Relaxed crystal structures

KNa2Mg2H7 (I4/mmm), relaxed in r2SCAN+rVV10:
{"group": "I4/mmm", "cell": {"a": 3.87, "c": 19.88}, "sites": [["K", "2a", 0, 0, 0], ["Na", "4e", 0, 0, 0.1885], ["Mg", "4e", 0, 0, 0.3973], ["H", "2b", 0, 0, 0.5], ["H", "4e", 0, 0, 0.2998], ["H", "8g", 0, 0.5, 0.1018]]}

Na3BeH5 (I4/mcm), relaxed in r2SCAN+rVV10:
{"group": "I4/mcm", "cell": {"a": 6.403, "c": 9.491}, "sites": [["Na", "4a", 0, 0, 0.25], ["Na", "8h", 0.1788, 0.6788, 0], ["Be", "4b", 0, 0.5, 0.25], ["H", "4c", 0, 0, 0], ["H", "16l", 0.1273, 0.6273, 0.3398]]}

BeH2 (Ibam), relaxed in r2SCAN+rVV10:
{"group": "Ibam", "cell": {"a": 8.907, "b": 4.061, "c": 7.61}, "sites": [["Be", "4a", 0, 0, 0.25], ["Be", "8j", 0.1682, 0.1232, 0], ["H", "16k", 0.0886, 0.2293, 0.1523], ["H", "8j", 0.313, 0.2736, 0]]}

YFeH4 (Cmcm), relaxed in r2SCAN+rVV10:
{"group": "Cmcm", "cell": {"a": 3.549, "b": 11.545, "c": 4.72}, "sites": [["Y", "4c", 0, 0.3673, 0.25], ["Fe", "4c", 0, 0.0964, 0.25], ["H", "4a", 0, 0, 0], ["H", "4c", 0, 0.5905, 0.25], ["H", "8f", 0, 0.1928, 0.0062]]}

Ca2FeH6 (Fm-3m), relaxed in r2SCAN+rVV10:
{"group": "Fm-3m", "cell": {"a": 6.954}, "sites": [["Ca", "8c", 0.25, 0.25, 0.25], ["Fe", "4a", 0, 0, 0], ["H", "24e", 0.2293, 0, 0]]}

Ba2AlH7 (C2/c), relaxed in r2SCAN+rVV10:
{"group": "C2/c", "cell": {"a": 14.147, "b": 10.135, "c": 8.491, "beta": 114.81}, "sites": [["Ba", "8f", 0.0932, 0.1642, 0.0184], ["Ba", "8f", 0.1432, 0.4258, 0.4765], ["Al", "8f", 0.1763, 0.1444, 0.7012], ["H", "8f", 0.0573, 0.3967, 0.1252], ["H", "8f", 0.0822, 0.0434, 0.7186], ["H", "8f", 0.101, 0.1503, 0.4768], ["H", "8f", 0.1017, 0.2809, 0.7211], ["H", "8f", 0.2341, 0.2528, 0.3268], ["H", "8f", 0.2421, 0.0038, 0.6863], ["H", "8f", 0.2506, 0.3544, 0.0771]]}
